Relaxed structures from a DFT study of these cases:
- a Si vacancy with added H near the interface of SiO2 on Si(001) (model 3)
- a Si vacancy near the interface of SiO2 on Si(001) (model 3)

They can include metastable forms and reference structures, such as a clean host or a free molecule. Learned potentials proposed many of the starting structures, and made any amorphous part.

A periodic cell (H7O69Si132, net moment 1 μB), relaxed in r2SCAN:
208
Lattice="10.8886 0 0 0 10.8886 0 0.5359 0.1607 30.0152" pbc="T T T"
O 8.356 2.688 0.247
O 2.851 8.17 0.156
Si 4.444 4.098 0.636
Si 1.697 7.08 0.615
Si 3.964 9.296 0.634
Si 1.327 1.26 0.715
Si 9.179 9.084 0.746
Si 7.281 1.549 0.775
Si 9.477 3.751 0.833
Si 7.496 7.357 0.765
Si 2.863 5.392 1.854
Si 5.62 8.188 1.938
Si 2.866 0.011 1.979
Si 8.37 5.499 1.966
Si 0.132 8.19 1.973
Si 5.718 2.757 2.064
Si 8.336 10.825 2.095
Si 0.085 2.59 2.176
Si 4.271 1.362 3.333
Si 1.535 4.058 3.321
Si 4.27 6.74 3.264
Si 7.039 4.143 3.404
Si 9.761 6.766 3.379
Si 1.5 9.542 3.357
Si 6.884 9.539 3.409
Si 9.674 1.238 3.518
Si 2.903 8.128 4.641
Si 2.901 2.714 4.698
Si 0.213 5.406 4.736
Si 5.607 5.443 4.723
Si 8.324 8.141 4.691
Si 8.351 2.714 4.764
Si 0.19 10.824 4.821
Si 5.578 10.902 4.767
Si 1.554 1.347 6.099
Si 6.962 1.373 6.104
Si 9.754 4.039 6.11
Si 4.259 4.069 6.078
Si 1.573 6.784 6.066
Si 6.982 6.789 6.084
Si 4.227 9.486 6.072
Si 9.674 9.47 6.108
Si 8.351 5.394 7.42
Si 0.179 8.115 7.425
Si 5.61 8.143 7.443
Si 2.892 10.859 7.446
Si 8.334 10.885 7.44
Si 0.222 2.692 7.499
Si 5.607 2.719 7.457
Si 2.917 5.43 7.454
Si 4.251 1.348 8.798
Si 9.697 1.339 8.83
Si 6.991 4.058 8.812
Si 9.728 6.733 8.767
Si 4.27 6.777 8.841
Si 1.518 9.494 8.789
Si 6.961 9.531 8.784
Si 1.617 4.046 8.856
Si 8.346 8.123 10.05
Si 5.582 10.882 10.149
Si 8.316 2.69 10.201
Si 0.2 5.388 10.15
Si 5.654 5.406 10.198
Si 2.88 8.156 10.169
Si 0.183 10.857 10.159
Si 3.014 2.709 10.262
Si 9.702 9.413 11.423
Si 1.558 1.339 11.513
Si 9.708 4.07 11.522
Si 1.578 6.718 11.513
Si 7.001 6.841 11.473
Si 4.206 9.568 11.525
Si 6.926 1.306 11.554
Si 4.481 4.014 11.709
Si 8.256 10.69 12.725
Si 11.058 2.67 12.839
Si 8.401 5.542 12.83
Si 11.033 8.066 12.804
Si 5.588 8.187 12.797
Si 2.989 5.391 12.892
Si 2.876 10.924 12.955
Si 5.845 2.6 13.244
H 7.484 4.741 13.682
Si 9.546 1.234 13.963
Si 1.441 9.447 14.117
Si 1.552 4.056 14.175
Si 4.285 6.875 14.208
Si 6.866 9.494 14.24
Si 9.683 6.838 14.293
Si 4.176 1.381 14.455
Si 7.947 2.527 15.072
Si 10.827 10.723 15.361
Si 11.02 5.349 15.515
Si 2.757 8.11 15.519
Si 8.223 8.169 15.627
Si 5.49 10.793 15.701
Si 2.939 3.001 15.781
Si 5.653 5.883 15.825
O 0.948 0.889 16.106
Si 9.705 3.608 16.373
Si 7.165 1.129 16.816
Si 4.129 4.625 16.946
Si 1.684 6.502 16.883
Si 3.915 9.547 16.929
Si 9.328 9.758 16.874
Si 0.529 2.092 17.113
O 2.009 2.78 17.179
Si 6.884 7.205 17.32
O 8.305 10.959 17.358
O 2.888 5.572 17.491
H 3.003 10.53 17.584
H 9.171 4.045 17.674
O 6.748 2.082 18.075
O 0.975 7.246 18.143
O 4.908 3.997 18.233
O 9.877 9.009 18.23
O 10.911 1.407 18.485
Si 5.348 8.585 18.453
Si 6.26 3.396 18.879
O 9.509 6.42 18.944
Si 10.531 7.689 18.926
O 7.459 4.49 18.976
Si 7.926 6.044 19.162
O 5.894 9.896 19.302
O 4.812 7.519 19.592
Si 10.795 1.312 20.089
O 5.851 2.978 20.37
O 10.976 8.141 20.414
O 9.231 1.264 20.551
O 0.586 10.806 20.594
O 0.641 2.62 20.656
O 7.698 6.37 20.752
Si 5.582 10.42 20.809
O 4.541 0.761 20.884
O 3.24 3.013 20.992
Si 4.566 7.653 21.193
Si 4.669 2.333 21.256
Si 10.864 9.481 21.314
O 1.542 4.981 21.407
O 6.964 10.95 21.436
Si 1.754 3.362 21.549
O 3.028 7.261 21.485
O 4.92 9.18 21.623
O 9.285 9.746 21.59
Si 8.533 0.291 21.652
O 5.502 6.659 22.049
Si 7.013 6.112 22.203
Si 2.285 6.091 22.32
O 6.999 4.541 22.63
O 0.745 9.241 22.708
O 5.163 2.565 22.784
O 1.511 2.818 23.049
O 8.741 0.946 23.106
O 3.41 5.259 23.132
O 1.29 6.76 23.394
O 7.738 6.953 23.382
Si 6.192 3.513 23.602
H 1.981 3.214 23.79
Si 0.654 8.156 23.902
O 10.014 7.862 24.268
Si 8.064 1.206 24.54
O 7.174 2.558 24.459
O 5.343 4.411 24.651
Si 3.899 5.125 24.654
Si 8.61 7.244 24.713
O 7.157 10.799 24.947
O 1.408 8.723 25.196
O 2.761 4.168 25.315
O 4.002 6.574 25.345
O 8.818 5.841 25.515
O 9.28 1.443 25.578
O 7.932 8.35 25.691
O 5.417 8.822 25.746
Si 6.866 9.543 25.941
H 2.882 10.648 25.905
O 0.757 2.668 26.172
Si 4.509 7.658 26.438
Si 2.154 9.481 26.413
Si 2.037 3.548 26.619
Si 10.15 2.241 26.673
O 9.374 3.632 27.008
Si 8.993 5.212 26.998
O 3.211 8.407 27.056
O 3.118 2.607 27.364
O 5.293 4.14 27.416
O 6.935 10.161 27.443
O 1.069 9.981 27.508
O 1.627 4.786 27.564
O 5.356 6.824 27.552
O 5.386 1.432 27.738
O 10.185 6.041 27.75
O 7.593 5.393 27.777
O 10.347 1.208 27.915
Si 4.58 2.805 28.02
Si 6.017 5.441 28.089
Si 6.163 0.221 28.501
Si 0.598 5.516 28.569
Si 11.034 10.772 28.572
O 9.942 9.736 29.187
O 1.412 6.702 29.304
H 7.748 7.276 29.347
O 5.107 10.186 29.311
O 7.228 0.919 29.489
O 4.455 3.092 29.611
O 10.957 4.413 29.617
O 5.801 5.337 29.701
H 2.397 2.37 29.753
O 1.005 0.318 29.868

A periodic cell (H7O69Si132, net moment 1 μB), relaxed in r2SCAN:
208
Lattice="10.8886 0 0 0 10.8886 0 0.5359 0.1607 30.0152" pbc="T T T"
O 8.286 2.716 0.249
O 2.78 8.208 0.153
Si 4.378 4.11 0.633
Si 1.629 7.11 0.605
Si 3.905 9.328 0.624
Si 1.26 1.308 0.725
Si 9.118 9.113 0.748
Si 7.221 1.568 0.778
Si 9.398 3.789 0.837
Si 7.421 7.394 0.777
Si 2.789 5.418 1.847
Si 2.8 0.048 1.977
Si 8.283 5.532 1.983
Si 0.061 8.214 1.977
Si 5.543 8.225 1.953
Si 5.643 2.775 2.064
Si 8.271 10.855 2.106
Si 10.892 2.63 2.186
Si 4.189 1.402 3.344
Si 1.449 4.104 3.329
Si 4.178 6.779 3.27
Si 6.933 4.176 3.416
Si 9.675 6.808 3.392
Si 1.417 9.583 3.357
Si 6.804 9.584 3.421
Si 9.588 1.283 3.535
Si 2.811 2.757 4.707
Si 5.5 5.483 4.741
Si 2.807 8.167 4.651
Si 8.237 8.186 4.709
Si 5.494 0.058 4.781
Si 8.246 2.753 4.777
Si 0.122 5.449 4.753
Si 0.101 10.861 4.833
Si 1.456 1.397 6.107
Si 6.866 1.415 6.136
Si 4.136 4.124 6.111
Si 9.632 4.095 6.115
Si 1.467 6.837 6.091
Si 6.883 6.833 6.091
Si 4.131 9.534 6.074
Si 9.581 9.518 6.139
Si 8.251 5.462 7.449
Si 5.508 8.19 7.442
Si 10.971 2.732 7.484
Si 5.51 2.785 7.471
Si 2.772 5.477 7.505
Si 10.963 8.161 7.468
Si 2.793 10.904 7.452
Si 8.235 10.923 7.488
Si 4.142 1.412 8.787
Si 6.895 4.123 8.838
Si 4.168 6.839 8.844
Si 9.606 6.8 8.836
Si 1.423 9.549 8.816
Si 6.856 9.546 8.817
Si 9.607 1.392 8.87
Si 1.375 4.11 8.877
Si 5.486 0.055 10.127
Si 2.796 2.757 10.173
Si 8.233 2.768 10.235
Si 5.558 5.493 10.202
Si 2.779 8.2 10.186
Si 8.238 8.174 10.157
Si 10.976 10.899 10.209
Si 10.858 5.428 10.286
Si 1.444 1.413 11.547
Si 6.846 1.37 11.518
Si 4.191 4.11 11.523
Si 1.439 6.781 11.531
Si 9.588 9.51 11.526
Si 4.106 9.656 11.502
Si 6.888 6.876 11.593
Si 9.419 4.14 11.768
Si 5.52 8.343 12.788
Si 8.194 10.87 12.842
Si 5.468 2.69 12.862
Si 10.978 2.767 12.903
Si 2.883 5.485 12.89
Si 10.915 8.084 12.859
Si 2.797 0.077 12.96
Si 7.955 5.565 13.269
Si 9.61 1.301 14.118
Si 4.297 6.946 14.148
Si 1.415 9.434 14.129
Si 1.562 4.065 14.228
Si 6.892 9.54 14.285
Si 4.238 1.381 14.38
Si 9.649 6.793 14.398
H 7.508 3.496 15.242
Si 6.048 5.799 15.259
Si 10.928 10.764 15.43
Si 2.841 8.206 15.503
Si 11.149 5.39 15.636
Si 3.11 2.976 15.689
Si 8.31 8.24 15.678
Si 5.638 10.922 15.737
Si 8.529 2.549 15.757
O 1.135 0.903 16.096
Si 4.481 4.617 16.55
Si 10.247 3.644 16.902
Si 1.949 6.522 16.859
Si 4.036 9.628 16.888
Si 9.5 9.729 16.964
Si 7.363 1.056 17.096
O 2.484 2.616 17.217
O 3.32 5.649 17.169
Si 6.95 7.068 17.188
Si 0.969 2.012 17.268
O 8.416 10.79 17.616
H 3.139 10.524 17.672
O 5.309 4.006 17.809
O 10.226 8.905 18.18
H 9.898 4 18.289
O 1.255 7.029 18.258
Si 5.409 8.47 18.334
O 6.841 1.915 18.389
O 0.481 1.198 18.583
Si 6.397 3.413 18.83
O 7.677 4.414 18.94
O 9.648 6.407 18.936
Si 10.781 7.579 18.943
Si 8.064 6.001 19.1
O 6.041 9.755 19.179
O 4.789 7.475 19.495
Si 10.975 1.183 20.149
O 5.686 3.297 20.261
O 9.373 1.077 20.447
O 11.167 8.055 20.443
O 4.776 0.821 20.619
Si 5.693 10.382 20.64
O 7.755 6.345 20.678
O 0.623 2.566 20.76
O 0.757 10.721 20.763
O 3.207 2.851 21.042
Si 4.724 2.353 21.148
Si 4.577 7.665 21.097
O 7.082 10.803 21.327
O 1.618 4.929 21.414
Si 10.996 9.365 21.379
O 3.065 7.231 21.467
O 4.889 9.223 21.455
Si 8.642 0.152 21.576
Si 1.765 3.308 21.616
O 9.402 9.61 21.581
O 5.559 6.723 21.959
Si 7.048 6.128 22.129
Si 2.372 6.042 22.317
O 7.006 4.565 22.581
O 5.29 2.498 22.661
O 0.808 9.116 22.804
O 8.801 0.854 23.018
O 1.511 2.837 23.136
O 3.526 5.216 23.1
O 7.758 6.958 23.33
O 1.403 6.659 23.448
Si 6.251 3.478 23.527
H 1.976 3.261 23.865
Si 0.699 8.013 23.975
O 7.279 2.539 24.345
O 10.061 7.667 24.286
Si 8.137 1.17 24.45
O 5.37 4.284 24.627
Si 3.971 5.084 24.639
Si 8.595 7.192 24.695
O 7.206 10.798 24.914
O 2.777 4.214 25.325
O 4.122 6.539 25.313
O 1.378 8.582 25.307
O 9.36 1.418 25.479
O 8.674 5.787 25.517
O 7.977 8.361 25.646
O 5.458 8.818 25.715
Si 6.903 9.549 25.912
H 2.842 10.568 25.884
O 0.771 2.7 26.15
Si 4.578 7.637 26.415
Si 2.163 9.402 26.456
Si 10.172 2.219 26.616
Si 2.05 3.568 26.618
O 9.351 3.58 26.967
Si 8.963 5.159 26.983
O 3.274 8.357 27.056
O 3.125 2.602 27.335
O 5.296 4.144 27.418
O 6.934 10.169 27.419
O 5.439 6.824 27.532
O 1.643 4.767 27.614
O 1.115 9.92 27.582
O 5.382 1.435 27.732
O 10.19 6.006 27.655
O 10.367 1.166 27.841
O 7.619 5.325 27.863
Si 4.576 2.807 28.011
Si 6.032 5.428 28.109
Si 6.149 0.214 28.487
Si 0.567 5.522 28.554
Si 11.03 10.757 28.571
O 9.91 9.75 29.188
O 1.347 6.733 29.289
O 5.082 10.183 29.294
H 7.667 7.314 29.36
O 7.199 0.911 29.493
O 4.415 3.099 29.598
O 10.871 4.462 29.618
O 5.748 5.35 29.712
H 2.326 2.43 29.769
O 0.953 0.358 29.877

A periodic cell (H7O69Si132, charge -1), relaxed in r2SCAN:
208
Lattice="10.8886 0 0 0 10.8886 0 0.5359 0.1607 30.0152" pbc="T T T"
O 2.783 8.206 0.146
O 8.29 2.713 0.246
Si 4.378 4.113 0.638
Si 1.631 7.111 0.608
Si 3.908 9.326 0.625
Si 1.262 1.308 0.73
Si 9.119 9.112 0.75
Si 7.222 1.568 0.781
Si 9.399 3.787 0.839
Si 7.423 7.392 0.78
Si 2.789 5.417 1.851
Si 2.801 0.044 1.978
Si 8.284 5.527 1.986
Si 0.063 8.213 1.979
Si 5.543 8.222 1.954
Si 5.643 2.775 2.064
Si 8.27 10.853 2.107
Si 10.894 2.628 2.188
Si 4.192 1.399 3.345
Si 1.451 4.1 3.333
Si 4.181 6.775 3.275
Si 6.935 4.17 3.421
Si 9.677 6.802 3.392
Si 1.42 9.579 3.361
Si 6.806 9.579 3.424
Si 9.59 1.279 3.537
Si 2.814 2.752 4.71
Si 5.501 5.476 4.745
Si 2.808 8.161 4.657
Si 8.238 8.178 4.711
Si 5.495 0.053 4.784
Si 8.245 2.744 4.783
Si 0.12 5.442 4.755
Si 0.103 10.855 4.837
Si 1.46 1.391 6.11
Si 6.87 1.402 6.146
Si 4.14 4.115 6.116
Si 9.632 4.087 6.119
Si 1.466 6.828 6.094
Si 6.885 6.827 6.095
Si 4.134 9.529 6.078
Si 9.583 9.507 6.141
Si 5.511 8.185 7.448
Si 10.974 2.724 7.486
Si 5.514 2.774 7.478
Si 2.77 5.466 7.505
Si 8.249 5.452 7.454
Si 10.962 8.15 7.476
Si 2.795 10.897 7.456
Si 8.238 10.902 7.497
Si 4.145 1.398 8.794
Si 6.898 4.113 8.846
Si 4.164 6.832 8.839
Si 9.606 6.787 8.844
Si 1.426 9.539 8.821
Si 6.857 9.529 8.838
Si 9.614 1.376 8.868
Si 1.382 4.096 8.88
Si 5.502 0.057 10.141
Si 8.238 2.739 10.23
Si 2.811 2.756 10.179
Si 5.531 5.476 10.196
Si 8.23 8.14 10.184
Si 2.781 8.193 10.194
Si 10.979 10.885 10.216
Si 10.862 5.409 10.286
Si 1.464 1.397 11.543
Si 6.806 1.407 11.539
Si 4.228 4.059 11.542
Si 1.439 6.768 11.536
Si 9.585 9.496 11.534
Si 4.117 9.649 11.504
Si 6.871 6.819 11.61
Si 9.419 4.12 11.756
Si 5.527 8.325 12.791
Si 8.183 10.884 12.822
Si 10.995 2.76 12.887
Si 2.904 5.467 12.873
Si 10.901 8.058 12.873
Si 2.847 0.104 12.968
Si 5.734 2.947 12.964
Si 7.831 5.402 13.286
Si 9.609 1.311 14.103
Si 1.421 9.441 14.108
Si 1.576 4.061 14.222
Si 4.294 6.94 14.158
Si 4.351 1.481 14.288
Si 6.9 9.542 14.274
Si 9.587 6.722 14.359
H 7.549 3.54 15.309
Si 6.058 5.825 15.302
Si 10.924 10.764 15.406
Si 2.839 8.219 15.496
Si 11.148 5.393 15.618
Si 3.153 2.975 15.658
Si 8.308 8.217 15.657
Si 5.644 10.957 15.695
Si 8.564 2.558 15.768
O 1.134 0.888 16.09
Si 4.483 4.632 16.556
Si 1.946 6.529 16.846
Si 10.29 3.642 16.91
Si 4.045 9.662 16.857
Si 9.495 9.719 16.931
Si 7.371 1.056 17.072
O 2.533 2.581 17.188
O 3.308 5.651 17.178
Si 6.931 7.111 17.211
Si 1.008 2.008 17.251
H 3.147 10.551 17.647
O 8.411 10.777 17.598
O 5.281 4.008 17.837
O 10.223 8.914 18.166
H 9.944 3.995 18.301
O 1.251 7.032 18.252
Si 5.411 8.519 18.329
O 6.849 1.92 18.37
O 0.528 1.209 18.586
Si 6.406 3.416 18.814
O 7.68 4.427 18.918
O 9.644 6.415 18.931
Si 10.776 7.587 18.923
Si 8.056 6.018 19.082
O 6.028 9.802 19.193
O 4.772 7.53 19.497
Si 10.995 1.196 20.138
O 5.734 3.288 20.271
O 9.389 1.099 20.438
O 11.157 8.064 20.43
O 4.753 0.838 20.652
O 7.763 6.343 20.675
Si 5.69 10.412 20.653
O 0.638 2.575 20.769
O 0.76 10.73 20.766
O 3.227 2.908 21.017
Si 4.734 2.38 21.145
Si 4.583 7.696 21.097
O 7.081 10.853 21.331
O 1.616 4.952 21.424
Si 10.987 9.374 21.363
O 3.072 7.259 21.485
O 4.91 9.244 21.484
Si 8.647 0.18 21.561
Si 1.782 3.33 21.607
O 9.394 9.63 21.569
O 5.563 6.737 21.949
Si 7.051 6.14 22.119
Si 2.38 6.063 22.32
O 7.008 4.582 22.592
O 5.274 2.527 22.67
O 0.791 9.12 22.794
O 8.814 0.872 23.011
O 1.554 2.844 23.129
O 3.533 5.231 23.102
O 7.76 6.971 23.325
Si 6.249 3.494 23.53
O 1.414 6.673 23.46
H 2.014 3.28 23.853
Si 0.698 8.026 23.971
O 7.278 2.546 24.34
O 10.066 7.667 24.297
Si 8.142 1.181 24.439
O 5.374 4.297 24.638
Si 3.975 5.097 24.64
Si 8.594 7.199 24.691
O 7.213 10.806 24.906
O 2.779 4.23 25.327
O 4.125 6.553 25.312
O 1.379 8.611 25.298
O 9.361 1.428 25.474
O 8.668 5.794 25.516
O 7.978 8.37 25.642
O 5.46 8.83 25.716
Si 6.906 9.56 25.907
H 2.849 10.585 25.892
O 0.772 2.708 26.148
Si 4.58 7.649 26.415
Si 2.164 9.416 26.455
Si 10.172 2.225 26.613
Si 2.051 3.576 26.616
O 9.35 3.586 26.961
Si 8.962 5.166 26.982
O 3.273 8.367 27.051
O 3.128 2.608 27.327
O 5.296 4.15 27.417
O 6.937 10.181 27.413
O 5.44 6.831 27.53
O 1.643 4.771 27.616
O 10.192 6.009 27.65
O 1.114 9.93 27.58
O 5.38 1.439 27.732
O 10.366 1.169 27.836
O 7.618 5.329 27.861
Si 4.576 2.813 28.011
Si 6.032 5.434 28.111
Si 6.15 0.218 28.488
Si 0.566 5.524 28.557
Si 11.027 10.761 28.572
O 9.909 9.752 29.185
O 1.347 6.735 29.288
O 5.085 10.18 29.289
H 7.67 7.314 29.361
O 7.201 0.915 29.489
O 4.412 3.107 29.595
O 10.866 4.462 29.613
O 5.747 5.354 29.71
H 2.326 2.426 29.767
O 0.95 0.363 29.875

A periodic cell (H7O69Si132, charge -2, net moment 1 μB), relaxed in r2SCAN:
208
Lattice="10.8886 0 0 0 10.8886 0 0.5359 0.1607 30.0152" pbc="T T T"
O 2.8 8.196 0.139
O 8.31 2.703 0.237
Si 4.391 4.112 0.642
Si 1.647 7.104 0.61
Si 3.923 9.316 0.625
Si 1.278 1.298 0.729
Si 9.133 9.106 0.75
Si 7.238 1.563 0.778
Si 9.419 3.777 0.835
Si 7.441 7.384 0.775
Si 2.805 5.413 1.855
Si 2.82 0.036 1.974
Si 8.309 5.52 1.973
Si 0.08 8.207 1.976
Si 5.563 8.214 1.951
Si 5.663 2.771 2.059
Si 8.286 10.847 2.105
Si 10.915 2.622 2.185
Si 4.214 1.389 3.34
Si 1.473 4.09 3.335
Si 4.205 6.767 3.275
Si 6.966 4.162 3.409
Si 9.699 6.792 3.387
Si 1.443 9.569 3.357
Si 6.826 9.569 3.422
Si 9.613 1.27 3.533
Si 2.841 2.74 4.707
Si 5.537 5.465 4.735
Si 2.832 8.153 4.655
Si 8.262 8.166 4.707
Si 5.517 0.044 4.782
Si 8.271 2.737 4.778
Si 0.142 5.434 4.754
Si 0.127 10.846 4.831
Si 1.486 1.378 6.107
Si 6.896 1.392 6.139
Si 4.183 4.101 6.1
Si 9.657 4.076 6.119
Si 1.494 6.817 6.09
Si 6.91 6.816 6.095
Si 4.157 9.52 6.08
Si 9.61 9.494 6.133
Si 5.536 8.176 7.448
Si 11.007 2.714 7.483
Si 5.543 2.759 7.477
Si 8.274 5.441 7.454
Si 2.821 5.455 7.481
Si 10.989 8.14 7.471
Si 2.82 10.888 7.46
Si 8.266 10.89 7.485
Si 4.176 1.384 8.801
Si 1.448 4.087 8.849
Si 6.923 4.099 8.848
Si 4.191 6.82 8.841
Si 9.637 6.777 8.839
Si 1.45 9.527 8.823
Si 6.887 9.522 8.832
Si 9.636 1.363 8.857
Si 2.848 2.749 10.185
Si 8.276 2.729 10.222
Si 10.938 5.391 10.235
Si 5.56 5.464 10.201
Si 8.243 8.123 10.178
Si 2.808 8.182 10.199
Si 5.533 10.93 10.151
Si 10.998 10.874 10.213
Si 1.496 1.377 11.539
Si 6.827 1.412 11.543
Si 1.463 6.756 11.537
Si 9.599 9.481 11.527
Si 4.153 9.622 11.521
Si 4.263 4.05 11.561
Si 6.921 6.781 11.616
Si 9.508 4.137 11.68
Si 5.544 8.265 12.809
Si 8.19 10.867 12.814
Si 11.022 2.752 12.857
Si 2.923 5.46 12.886
Si 10.899 8.034 12.871
Si 2.86 0.08 12.975
Si 5.768 2.944 12.996
Si 7.915 5.289 13.201
Si 9.608 1.322 14.074
Si 1.401 9.433 14.098
Si 1.578 4.055 14.221
Si 4.288 6.922 14.213
Si 4.34 1.492 14.275
Si 9.559 6.689 14.318
Si 6.893 9.529 14.269
H 7.559 3.58 15.253
Si 6 5.793 15.394
Si 10.894 10.759 15.381
Si 2.804 8.217 15.501
Si 11.122 5.392 15.591
Si 8.279 8.181 15.647
Si 8.54 2.571 15.722
Si 3.156 2.99 15.674
Si 5.62 10.953 15.671
O 1.107 0.861 16.093
Si 4.411 4.683 16.638
Si 10.267 3.637 16.88
Si 1.879 6.54 16.852
Si 4.025 9.664 16.854
Si 9.445 9.719 16.902
Si 7.336 1.076 17.024
Si 0.984 2.002 17.23
O 2.512 2.556 17.188
Si 6.876 7.135 17.226
O 3.183 5.63 17.273
H 3.136 10.574 17.633
O 8.369 10.792 17.559
O 5.17 4.028 17.944
O 1.178 7.076 18.244
O 10.151 8.95 18.182
O 6.807 1.944 18.322
H 9.915 3.993 18.271
Si 5.396 8.551 18.345
O 0.493 1.219 18.578
Si 6.365 3.423 18.817
O 7.637 4.441 18.906
O 9.592 6.432 18.936
Si 10.707 7.617 18.918
Si 8.002 6.036 19.069
O 5.992 9.839 19.225
O 4.756 7.562 19.524
Si 10.973 1.214 20.127
O 5.777 3.245 20.312
O 9.369 1.129 20.446
O 11.1 8.083 20.433
O 4.704 0.838 20.715
O 7.726 6.342 20.679
Si 5.664 10.429 20.688
O 0.636 2.585 20.761
O 0.73 10.748 20.767
O 3.232 2.952 21.018
Si 4.574 7.711 21.119
Si 4.725 2.389 21.17
O 1.596 4.968 21.429
Si 10.953 9.394 21.36
O 7.056 10.894 21.358
O 3.058 7.279 21.506
O 4.913 9.25 21.534
Si 8.625 0.216 21.57
Si 1.776 3.345 21.596
O 9.365 9.664 21.593
O 5.541 6.738 21.978
Si 7.033 6.143 22.122
Si 2.361 6.077 22.323
O 7.001 4.587 22.61
O 5.24 2.548 22.707
O 0.772 9.136 22.788
O 8.8 0.915 23.02
O 1.55 2.852 23.119
O 3.511 5.242 23.108
O 7.757 6.973 23.326
Si 6.233 3.509 23.549
O 1.392 6.684 23.464
H 2.023 3.282 23.838
Si 0.688 8.046 23.965
O 10.057 7.696 24.306
Si 8.125 1.196 24.449
O 7.251 2.557 24.372
Si 3.959 5.111 24.642
O 5.369 4.333 24.652
Si 8.589 7.205 24.689
O 7.205 10.808 24.902
O 2.775 4.222 25.323
O 4.09 6.565 25.322
O 1.382 8.63 25.286
O 9.343 1.433 25.491
O 8.683 5.802 25.514
O 7.963 8.367 25.645
O 5.449 8.835 25.718
Si 6.898 9.563 25.904
H 2.854 10.598 25.889
O 0.769 2.701 26.151
Si 4.567 7.657 26.42
Si 2.162 9.432 26.449
Si 10.167 2.229 26.622
Si 2.048 3.573 26.613
O 9.353 3.596 26.965
Si 8.965 5.176 26.983
O 3.265 8.383 27.056
O 3.127 2.61 27.329
O 5.297 4.149 27.416
O 6.938 10.186 27.408
O 5.428 6.832 27.529
O 1.641 4.778 27.598
O 1.108 9.947 27.566
O 5.378 1.439 27.734
O 10.192 6.016 27.661
O 10.36 1.177 27.847
O 7.613 5.341 27.846
Si 4.576 2.814 28.014
Si 6.028 5.437 28.109
Si 6.154 0.22 28.489
Si 0.572 5.523 28.557
Si 11.026 10.765 28.575
O 9.914 9.747 29.18
O 1.361 6.727 29.287
O 5.096 10.175 29.286
H 7.688 7.314 29.354
O 7.212 0.917 29.481
O 4.416 3.11 29.596
O 10.884 4.444 29.6
O 5.753 5.354 29.707
H 2.339 2.405 29.754
O 0.955 0.357 29.875
